Relaxed structures from a DFT study of a Si vacancy near the interface of Si3N4 on Si(001)

They can include metastable forms and reference structures, such as a clean host or a free molecule. Learned potentials proposed many of the starting structures, and made any amorphous part.

A periodic cell (H18N72Si162, charge +1, net moment 1 μB), relaxed in r2SCAN:
252
Lattice="11.5491 0 0 0 11.5491 0 0.5542 0.4135 28.1478" pbc="T T T"
Si 6.565 8.933 0.007
N 1.513 2.496 0.081
N 6.557 10.622 0.093
N 11.498 4.866 0.314
N 4.149 0.058 0.58
H 0.337 5.742 0.643
N 4.172 4.416 0.688
Si 9.702 0.455 0.795
Si 9.902 4.552 1.028
Si 9.698 8.447 0.968
Si 2.652 10.98 1.031
Si 5.786 3.935 1.245
Si 2.884 7.507 1.261
Si 5.695 11.396 1.412
Si 5.268 7.812 1.545
Si 1.907 2.819 1.871
Si 2.967 5.088 1.866
Si 9.81 2.392 2.202
Si 9.792 6.421 2.378
Si 5.927 1.96 2.483
Si 9.607 10.2 2.458
Si 6.079 5.87 2.587
Si 2.128 9.386 2.629
Si 5.734 9.667 2.925
Si 0.181 2.329 3.535
Si 3.841 2.034 3.57
Si 7.932 2.17 3.707
Si 11.615 9.917 3.743
Si 0.105 6.183 3.797
Si 4.111 5.735 3.861
Si 7.986 6.105 3.861
Si 7.827 9.861 3.96
Si 3.835 9.724 4.184
Si 0.202 0.362 5.016
Si 0.178 4.164 5.04
Si 7.914 4.082 5.11
Si 3.863 0.263 5.213
Si 7.853 0.303 5.192
Si 4.007 3.846 5.173
Si 0.119 8.022 5.2
Si 3.925 7.689 5.274
Si 7.865 7.937 5.29
Si 5.886 0.263 6.518
Si 9.828 0.259 6.49
Si 5.968 4.001 6.496
Si 2.055 4.054 6.489
Si 9.825 4.08 6.486
Si 1.983 0.264 6.581
Si 5.893 7.845 6.574
Si 2.013 7.876 6.598
Si 9.785 7.93 6.619
Si 5.942 2.145 7.931
Si 2.022 2.183 7.928
Si 9.812 2.176 7.882
Si 2.038 5.944 7.919
Si 5.921 5.919 7.905
Si 9.799 5.967 7.919
Si 2.056 9.83 7.91
Si 5.891 9.826 7.867
Si 9.803 9.876 7.924
Si 3.983 2.174 9.258
Si 7.886 2.155 9.265
Si 11.683 2.169 9.317
Si 11.7 5.943 9.312
Si 3.983 5.97 9.259
Si 7.849 5.95 9.265
Si 3.989 9.819 9.266
Si 7.829 9.817 9.252
Si 11.712 9.796 9.315
Si 3.997 0.215 10.576
Si 7.864 0.211 10.582
Si 11.712 0.205 10.614
Si 3.978 4.083 10.656
Si 7.856 4.072 10.677
Si 11.704 4.074 10.72
Si 11.713 7.848 10.701
Si 3.991 7.876 10.656
Si 7.836 7.862 10.655
Si 5.928 0.247 11.911
Si 9.781 11.685 11.944
Si 2.093 0.224 11.952
Si 5.896 4.093 12.019
Si 9.765 7.808 12.049
Si 2.097 4.089 12.081
Si 9.776 4.075 12.061
Si 2.1 7.851 12.091
Si 5.9 7.855 12.056
Si 5.868 2.144 13.31
Si 9.79 2.069 13.256
Si 9.777 9.766 13.33
Si 2.061 9.866 13.317
Si 5.959 9.884 13.26
Si 2.134 2.118 13.351
Si 5.871 5.931 13.528
Si 2.126 5.946 13.578
Si 9.78 5.934 13.552
Si 7.841 2.032 14.53
Si 11.714 2.028 14.59
Si 4.033 10.021 14.569
Si 7.846 9.746 14.665
Si 11.692 9.778 14.699
Si 4.013 2.197 14.792
Si 7.797 5.854 14.901
Si 11.745 5.93 14.962
Si 4.015 5.934 15.095
Si 7.84 11.725 15.921
Si 4.112 8.218 15.973
Si 11.635 11.722 16.015
Si 4.004 0.279 16.126
Si 7.863 3.752 16.085
Si 11.711 3.797 16.096
Si 7.758 7.871 16.139
Si 11.833 7.976 16.234
Si 3.991 3.808 16.573
H 9.609 9.785 17.135
Si 9.678 0.675 17.284
Si 9.798 3.153 17.29
Si 9.735 8.294 17.299
Si 2.355 8.661 17.407
Si 6.02 11.7 17.393
Si 1.985 11.773 17.407
Si 5.895 8.522 17.473
Si 6.167 3.221 17.658
Si 1.805 3.301 17.739
N 6.067 10.129 18.183
N 2.113 10.23 18.269
N 6.27 1.548 18.467
N 1.625 1.629 18.49
N 2.766 7.416 18.568
H 6.386 6.679 18.837
N 5.644 7.37 18.755
N 9.819 3.97 18.897
H 11.58 7.165 18.917
H 6.806 10.092 18.897
N 6.655 4.323 18.973
N 1.339 4.499 18.965
Si 4.176 6.813 19.434
N 11.14 9.876 19.443
Si 9.937 11.144 19.402
N 4.022 5.077 19.475
Si 1.352 7.309 19.56
Si 9.832 8.697 19.608
Si 8.235 4.043 19.688
Si 11.342 4.216 19.793
Si 1.252 10.127 19.805
Si 0.797 1.352 20.067
N 8.758 10.061 20.122
N 10.682 0.857 20.231
Si 6.418 1.677 20.229
Si 5.382 4.294 20.225
Si 2.473 4.859 20.296
H 10.061 1.637 20.417
N 7.838 2.592 20.63
N 1.629 8.71 20.579
N 5.113 2.697 20.731
N 0.54 2.903 20.707
N 1.744 6.304 20.836
N 1.605 11.515 20.82
H 4.001 10.206 20.879
N 9.317 7.74 20.985
H 6.149 8.645 21.032
N 8.403 5.018 21.104
N 4.158 7.143 21.219
N 10.965 5.038 21.303
N 5.999 0.554 21.525
Si 2.578 7.69 21.549
Si 8.367 9.197 21.594
N 5.778 5.082 21.719
H 6.503 5.788 21.666
Si 9.603 6.126 21.685
N 6.639 9.2 21.733
N 3.08 4.351 21.863
N 3.999 10.365 21.889
Si 8.325 3.554 22.009
Si 11.279 3.464 22.094
Si 4.893 1.786 22.183
Si 2.667 11.446 22.237
Si 4.27 5.67 22.265
Si 5.714 10.552 22.279
N 3.182 1.548 22.402
N 9.812 2.742 22.399
H 11.639 8.674 22.476
H 11.049 11.589 22.804
Si 2.515 3.076 22.89
N 11.335 7.918 23.079
N 2.419 7.997 23.147
N 8.991 9.518 23.227
N 0.836 3.02 23.295
N 9.277 6.407 23.41
N 8.024 3.778 23.728
Si 9.831 8.054 23.821
N 2.109 10.79 23.813
N 10.914 11.518 23.813
N 8.25 0.929 23.87
N 5.448 2.029 23.855
Si 9.144 2.395 23.925
N 4.188 5.87 23.983
Si 1.117 7.369 23.983
N 6.077 10.807 23.987
Si 9.251 11.058 24.166
N 1.333 5.732 24.261
H 4.45 7.871 24.251
Si 2.684 9.199 24.314
Si 6.608 0.867 24.429
N 3.084 3.468 24.449
Si 8.414 5.305 24.474
N 4.329 8.79 24.664
H 0.578 5.279 24.766
Si 0.813 11.487 24.783
Si 12.034 2.693 24.929
Si 2.81 5.122 24.872
N 7.038 6.235 24.898
N 10.314 2.509 25.103
Si 4.484 2.768 25.141
Si 5.485 5.586 25.059
Si 5.59 9.733 25.246
N 1.435 8.395 25.358
N 1.327 1.403 25.602
N 10.106 8.347 25.553
N 8.828 10.804 25.842
N 5.24 4.109 25.91
N 9.202 4.914 25.991
N 12.023 3.934 26.121
N 11.858 10.655 26.139
N 6.596 0.981 26.177
Si 10.329 3.694 26.302
N 6.998 8.819 26.255
Si 11.667 8.975 26.261
Si 8.835 9.192 26.336
N 3.946 1.69 26.394
Si 6.762 7.059 26.419
N 5.168 6.545 26.539
N 4.776 10.53 26.49
N 2.83 5.173 26.646
H 4.042 9.972 26.904
Si 5.083 0.571 26.981
Si 2.333 1.593 27.025
Si 8.024 11.907 27.003
Si 4.477 5.107 27.174
Si 1.501 4.372 27.409
Si 8.641 5.117 27.643
H 10.115 3.25 27.675
N 7.789 6.582 27.666
Si 11.939 10.991 27.817
N 9.044 1.3 27.874
H 3.058 8.26 28.004
N 11.591 9.198 28.033
N 2.057 11.676 27.988
H 7.756 3.006 28.095
N 7.458 3.985 28.137
H 8.359 7.322 28.065
N 8.843 8.988 28.05

A periodic cell (H18N72Si162, charge -2), relaxed in r2SCAN:
252
Lattice="11.5491 0 0 0 11.5491 0 0.5542 0.4135 28.1478" pbc="T T T"
H 7.158 2.611 0
N 6.869 3.59 0.023
Si 6.603 8.967 0.104
N 6.577 10.653 0.126
N 11.459 4.858 0.276
N 4.161 0.167 0.572
N 4.133 4.441 0.721
Si 9.74 0.441 0.796
H 0.432 5.516 0.85
Si 9.738 8.423 0.986
Si 9.899 4.553 1.052
Si 2.522 11.48 1.2
Si 5.728 3.975 1.278
Si 2.901 7.607 1.317
Si 5.659 11.457 1.414
Si 5.277 7.855 1.587
Si 1.913 2.142 1.831
Si 2.782 5.204 1.9
Si 9.833 2.377 2.224
Si 9.895 6.411 2.434
Si 5.921 2.001 2.537
Si 2.186 9.574 2.544
Si 9.651 10.196 2.466
Si 6.069 5.907 2.616
Si 5.745 9.727 2.936
Si 0.215 2.275 3.56
Si 0.453 6.161 3.584
Si 3.846 2.093 3.656
Si 7.945 2.197 3.719
Si 0.125 9.892 3.744
Si 4.056 5.816 3.831
Si 8.019 6.127 3.833
Si 7.848 9.89 3.954
Si 3.833 9.781 4.185
Si 0.198 0.33 5.034
Si 0.211 4.208 4.967
Si 7.946 4.117 5.114
Si 0.138 7.927 5.108
Si 3.904 0.299 5.249
Si 7.875 0.324 5.202
Si 4.031 3.93 5.176
Si 3.936 7.736 5.265
Si 7.881 7.953 5.278
Si 9.884 4.091 6.449
Si 5.913 0.275 6.544
Si 9.842 0.26 6.509
Si 5.987 4.048 6.489
Si 2.058 4.072 6.467
Si 1.999 0.271 6.586
Si 2.003 7.89 6.566
Si 5.907 7.877 6.563
Si 9.832 7.934 6.569
Si 2.033 2.205 7.915
Si 5.96 2.181 7.924
Si 9.827 2.201 7.869
Si 2.049 5.962 7.898
Si 5.941 5.953 7.903
Si 9.816 5.979 7.892
Si 2.061 9.831 7.901
Si 5.919 9.839 7.88
Si 9.814 9.86 7.912
Si 3.993 2.189 9.247
Si 3.991 5.985 9.246
Si 7.904 2.177 9.259
Si 11.694 2.186 9.309
Si 7.874 5.969 9.255
Si 11.712 5.963 9.297
Si 3.998 9.826 9.258
Si 7.853 9.821 9.259
Si 11.721 9.806 9.31
Si 4.005 0.226 10.566
Si 7.876 0.227 10.575
Si 11.717 0.219 10.606
Si 3.987 4.098 10.647
Si 7.868 4.092 10.671
Si 11.711 4.093 10.711
Si 3.999 7.885 10.651
Si 7.851 7.869 10.66
Si 11.72 7.859 10.698
Si 2.099 0.236 11.945
Si 5.937 0.256 11.903
Si 9.788 11.702 11.941
Si 5.904 4.105 12.014
Si 2.104 4.102 12.075
Si 9.785 4.091 12.058
Si 9.776 7.819 12.054
Si 2.107 7.862 12.088
Si 5.908 7.862 12.054
Si 2.137 2.13 13.347
Si 9.794 2.084 13.255
Si 5.872 2.153 13.305
Si 9.782 9.78 13.33
Si 2.066 9.878 13.314
Si 5.964 9.894 13.256
Si 5.874 5.939 13.528
Si 9.785 5.945 13.556
Si 2.13 5.956 13.576
Si 7.843 2.042 14.529
Si 11.716 2.04 14.591
Si 4.037 10.029 14.568
Si 7.849 9.756 14.665
Si 11.697 9.79 14.699
Si 4.016 2.206 14.791
Si 7.799 5.862 14.903
Si 11.748 5.939 14.964
Si 4.018 5.942 15.095
Si 7.839 11.734 15.922
Si 4.11 8.227 15.976
Si 11.635 11.733 16.017
Si 4.003 0.287 16.126
Si 7.857 3.758 16.089
Si 11.708 3.805 16.102
Si 7.758 7.88 16.142
Si 11.831 7.986 16.235
Si 3.988 3.814 16.576
H 9.605 9.791 17.14
Si 9.677 0.68 17.289
Si 9.791 3.16 17.294
Si 9.733 8.302 17.305
Si 2.352 8.668 17.41
Si 6.019 11.708 17.394
Si 1.982 11.781 17.41
Si 5.893 8.528 17.477
Si 6.161 3.227 17.666
Si 1.799 3.309 17.745
N 6.065 10.136 18.185
N 2.107 10.238 18.271
N 1.619 1.635 18.494
N 6.264 1.552 18.472
N 2.765 7.423 18.569
N 5.638 7.379 18.762
N 9.807 3.979 18.897
H 6.384 6.695 18.858
H 11.583 7.177 18.914
H 6.798 10.1 18.904
N 6.645 4.329 18.978
N 1.332 4.506 18.969
Si 4.17 6.819 19.446
N 11.134 9.878 19.447
Si 9.929 11.144 19.409
N 4.013 5.084 19.472
Si 1.351 7.319 19.564
Si 9.823 8.699 19.617
Si 8.224 4.046 19.697
Si 11.331 4.223 19.796
Si 1.246 10.135 19.811
Si 0.789 1.356 20.073
N 8.751 10.061 20.125
N 10.674 0.858 20.234
Si 6.405 1.677 20.241
Si 5.368 4.297 20.233
Si 2.467 4.868 20.303
H 10.054 1.631 20.451
N 7.825 2.596 20.632
N 1.631 8.718 20.577
N 5.1 2.698 20.733
N 0.52 2.908 20.701
N 1.736 6.313 20.837
N 1.599 11.522 20.82
H 4.014 10.262 20.869
N 9.299 7.737 20.981
H 6.131 8.662 21.032
N 8.392 5.022 21.108
N 4.148 7.145 21.223
N 10.952 5.045 21.299
N 5.985 0.552 21.524
Si 2.571 7.698 21.562
Si 8.355 9.194 21.607
N 5.764 5.088 21.719
H 6.498 5.784 21.68
Si 9.592 6.13 21.702
N 6.628 9.21 21.734
N 3.073 4.353 21.859
N 3.992 10.372 21.884
Si 8.312 3.559 22.019
Si 11.264 3.471 22.095
Si 4.886 1.788 22.199
Si 4.26 5.672 22.288
Si 5.703 10.556 22.308
Si 2.658 11.446 22.253
N 3.171 1.551 22.399
N 9.798 2.744 22.392
H 11.624 8.705 22.539
H 11.005 11.578 22.779
Si 2.505 3.082 22.9
N 11.317 7.904 23.08
N 2.406 7.995 23.155
N 8.977 9.507 23.225
N 0.823 3.037 23.282
N 9.262 6.401 23.419
N 8.011 3.779 23.726
N 5.451 2.039 23.848
Si 9.818 8.048 23.846
N 2.083 10.772 23.797
N 10.882 11.504 23.787
N 8.23 0.927 23.859
Si 9.127 2.39 23.927
N 4.182 5.873 23.995
Si 1.104 7.365 23.998
N 6.057 10.81 24.006
Si 9.226 11.053 24.176
N 1.326 5.73 24.269
H 4.443 7.87 24.276
Si 2.673 9.195 24.335
N 3.084 3.477 24.439
Si 6.595 0.869 24.458
Si 8.394 5.301 24.503
N 4.322 8.803 24.66
H 0.59 5.279 24.812
Si 0.776 11.474 24.766
Si 12.013 2.699 24.92
Si 2.803 5.122 24.9
N 7.024 6.237 24.908
N 10.296 2.514 25.093
Si 4.477 2.77 25.149
Si 5.473 5.588 25.092
Si 5.582 9.733 25.291
N 1.415 8.401 25.356
N 1.312 1.392 25.52
N 10.087 8.348 25.56
N 8.798 10.799 25.834
N 5.223 4.11 25.922
N 9.176 4.897 26.007
N 12.009 3.939 26.104
N 11.813 10.66 26.125
N 6.591 0.991 26.192
N 3.928 1.653 26.322
Si 10.32 3.69 26.315
N 6.991 8.819 26.254
Si 11.652 8.982 26.28
Si 6.748 7.073 26.444
Si 8.809 9.191 26.355
N 5.155 6.546 26.549
N 4.771 10.534 26.52
N 2.816 5.163 26.653
Si 5.059 0.579 27.016
Si 2.312 1.539 26.953
H 4.091 9.984 27.03
Si 8.025 11.916 27.023
Si 4.456 5.113 27.223
Si 1.493 4.335 27.43
H 10.116 3.24 27.682
Si 8.624 5.112 27.68
N 7.798 6.592 27.662
N 9.098 1.285 27.848
Si 12.013 10.99 27.814
N 2.107 11.63 27.892
H 3.157 8.352 28.034
N 11.614 9.195 28.031
N 2.031 2.841 28.144
H 8.346 7.327 28.095
N 8.865 9.001 28.063

A periodic cell (H18N72Si162, charge -2), relaxed in r2SCAN:
252
Lattice="11.5491 0 0 0 11.5491 0 0.5542 0.4135 28.1478" pbc="T T T"
H 7.105 2.641 0.006
N 6.864 3.63 0.059
Si 6.564 9.037 0.108
N 6.493 10.737 0.12
N 0.058 4.591 0.327
N 4.151 0.624 0.408
Si 2.421 1.058 0.746
N 4.09 4.438 0.747
Si 9.783 0.407 0.818
H 0.562 5.336 0.801
Si 9.75 8.462 0.971
Si 9.991 4.46 1.052
Si 5.713 4.017 1.31
Si 5.521 0.05 1.356
Si 2.829 7.604 1.381
Si 5.228 7.896 1.575
Si 2.835 5.144 2.039
Si 9.922 2.33 2.274
Si 9.958 6.381 2.376
Si 2.148 9.678 2.469
Si 9.665 10.186 2.501
Si 5.961 2.05 2.59
Si 2.224 2.562 2.612
Si 6.096 5.961 2.607
Si 5.645 9.819 2.879
Si 0.469 6.104 3.626
Si 8.003 2.184 3.759
Si 0.207 2.26 3.794
Si 8.074 6.121 3.805
Si 0.149 9.866 3.76
Si 4.15 5.794 3.915
Si 7.789 9.908 3.905
Si 4.06 2.057 3.993
Si 3.762 9.756 4.165
Si 0.202 0.263 5.132
Si 7.979 4.127 5.133
Si 0.186 4.224 5.104
Si 0.163 7.912 5.125
Si 7.89 0.296 5.227
Si 7.891 7.962 5.245
Si 3.961 7.745 5.295
Si 3.956 0.178 5.393
Si 4.115 3.975 5.35
Si 2.079 4.082 6.548
Si 9.864 4.108 6.541
Si 5.969 0.226 6.628
Si 9.84 0.225 6.564
Si 6.076 4.061 6.594
Si 2.024 7.878 6.59
Si 5.943 7.859 6.579
Si 9.833 7.92 6.573
Si 2.014 0.243 6.666
Si 9.831 2.181 7.911
Si 9.804 6.001 7.949
Si 5.966 9.793 7.936
Si 2.055 2.194 7.966
Si 5.997 2.158 7.978
Si 2.066 5.973 7.954
Si 5.987 5.971 7.97
Si 2.08 9.8 7.952
Si 9.826 9.826 7.95
Si 4.02 2.179 9.285
Si 7.928 2.157 9.316
Si 11.706 2.177 9.342
Si 4.017 5.984 9.284
Si 7.893 5.976 9.332
Si 11.718 5.968 9.332
Si 0.186 9.783 9.346
Si 4.026 9.8 9.29
Si 7.884 9.785 9.315
Si 4.027 0.207 10.588
Si 7.898 0.201 10.613
Si 11.733 0.204 10.628
Si 4.007 4.092 10.676
Si 7.884 4.08 10.714
Si 11.722 4.089 10.735
Si 11.735 7.849 10.742
Si 4.021 7.873 10.693
Si 7.874 7.86 10.732
Si 5.953 0.238 11.927
Si 2.117 0.221 11.96
Si 5.918 4.096 12.045
Si 9.81 11.685 11.969
Si 2.117 4.096 12.093
Si 9.803 4.083 12.089
Si 9.8 7.808 12.101
Si 2.125 7.851 12.119
Si 5.922 7.852 12.097
Si 5.883 2.138 13.319
Si 9.812 2.071 13.27
Si 2.081 9.869 13.335
Si 5.978 9.885 13.284
Si 2.15 2.118 13.355
Si 9.804 9.771 13.36
Si 2.145 5.945 13.599
Si 5.886 5.928 13.556
Si 9.803 5.934 13.586
Si 7.857 2.027 14.531
Si 11.732 2.026 14.599
Si 4.049 10.023 14.584
Si 7.866 9.743 14.681
Si 11.715 9.782 14.721
Si 4.026 2.198 14.798
Si 7.814 5.854 14.92
Si 11.764 5.929 14.984
Si 4.03 5.932 15.115
Si 7.855 11.722 15.924
Si 4.122 8.22 15.987
Si 11.645 11.726 16.029
Si 4.012 0.282 16.134
Si 7.867 3.748 16.08
Si 11.718 3.794 16.102
Si 7.771 7.87 16.156
Si 11.845 7.977 16.252
Si 3.998 3.808 16.578
H 9.618 9.785 17.143
Si 9.684 0.673 17.296
Si 9.794 3.151 17.285
Si 9.745 8.296 17.314
Si 2.362 8.67 17.415
Si 6.032 11.701 17.384
Si 1.992 11.779 17.413
Si 5.906 8.527 17.483
Si 6.173 3.223 17.649
Si 1.811 3.308 17.736
N 6.076 10.135 18.186
N 2.11 10.236 18.275
N 6.288 1.55 18.446
N 1.627 1.637 18.485
N 2.776 7.434 18.577
N 5.653 7.384 18.771
N 9.802 3.991 18.874
N 1.345 4.522 18.943
H 6.395 6.694 18.862
H 11.591 7.183 18.916
H 6.804 10.102 18.911
N 6.65 4.334 18.955
N 4.021 5.093 19.448
Si 4.182 6.825 19.444
Si 9.927 11.139 19.415
N 11.133 9.873 19.455
Si 1.358 7.327 19.566
Si 9.822 8.695 19.623
Si 8.224 4.053 19.68
Si 11.332 4.243 19.753
Si 1.247 10.133 19.812
Si 0.784 1.361 20.054
N 8.749 10.056 20.131
N 10.672 0.855 20.236
Si 6.41 1.672 20.209
Si 5.368 4.293 20.204
Si 2.478 4.877 20.283
H 10.053 1.63 20.45
N 7.818 2.603 20.615
N 1.635 8.721 20.588
N 5.091 2.688 20.673
N 0.504 2.921 20.652
N 1.744 6.312 20.831
H 4.023 10.258 20.839
N 1.596 11.531 20.802
N 9.286 7.731 20.978
H 6.103 8.649 21.034
N 8.387 5.028 21.096
N 4.159 7.144 21.22
N 10.947 5.068 21.253
N 5.977 0.54 21.481
Si 2.579 7.691 21.563
Si 8.335 9.175 21.601
N 5.773 5.075 21.693
H 6.521 5.755 21.655
Si 9.589 6.131 21.692
N 6.61 9.202 21.725
N 3.095 4.357 21.834
N 3.99 10.363 21.854
Si 11.251 3.499 22.038
Si 8.298 3.567 22.003
Si 4.889 1.792 22.142
Si 2.661 11.439 22.223
Si 4.284 5.674 22.28
Si 5.691 10.555 22.292
N 3.177 1.548 22.385
N 9.796 2.761 22.358
H 11.615 8.72 22.556
H 10.935 11.477 22.691
Si 2.507 3.093 22.867
N 11.306 7.906 23.078
N 0.819 3.1 23.212
N 2.418 7.953 23.161
N 8.932 9.467 23.229
N 9.276 6.379 23.422
N 5.526 2.104 23.74
N 8.016 3.767 23.717
N 2.058 10.712 23.724
N 10.832 11.424 23.703
N 8.23 0.904 23.782
Si 9.121 2.368 23.88
Si 9.807 8.036 23.854
N 4.224 5.875 23.993
Si 1.092 7.356 23.993
N 6.02 10.826 24
Si 9.185 11.022 24.145
N 1.33 5.726 24.256
Si 2.665 9.174 24.319
Si 6.604 0.888 24.394
N 3.095 3.496 24.4
H 4.438 7.868 24.36
Si 8.416 5.274 24.512
Si 0.725 11.4 24.643
N 4.307 8.819 24.698
Si 11.977 2.685 24.809
H 0.61 5.25 24.798
Si 2.824 5.142 24.872
N 7.054 6.21 24.936
Si 4.517 2.775 25.033
N 10.282 2.467 25.056
Si 5.5 5.564 25.114
N 1.309 1.342 25.221
N 1.399 8.405 25.342
Si 5.576 9.747 25.317
N 10.08 8.363 25.568
N 8.789 10.811 25.817
N 3.983 1.448 25.942
N 5.211 4.076 25.929
N 12.022 3.874 26.039
N 9.194 4.845 26.019
N 6.647 1.037 26.126
N 11.842 10.688 26.092
N 6.996 8.818 26.247
Si 10.339 3.628 26.301
Si 11.649 9.011 26.273
Si 8.798 9.21 26.362
Si 2.373 1.417 26.531
Si 6.783 7.066 26.462
N 2.818 5.21 26.619
N 5.195 6.518 26.573
N 4.86 10.524 26.624
Si 5.112 0.634 26.918
Si 8.035 11.943 27.016
H 4.078 10.063 27.071
Si 4.44 5.106 27.23
Si 1.587 4.189 27.318
N 2.309 2.686 27.698
H 10.173 3.162 27.666
Si 8.668 5.102 27.695
N 7.879 6.607 27.657
Si 12.087 11.05 27.789
N 2.134 11.775 27.806
N 9.134 1.248 27.875
N 11.62 9.239 28.012
H 8.369 7.353 28.135
H 3.072 8.184 28.073
N 8.842 9.08 28.08
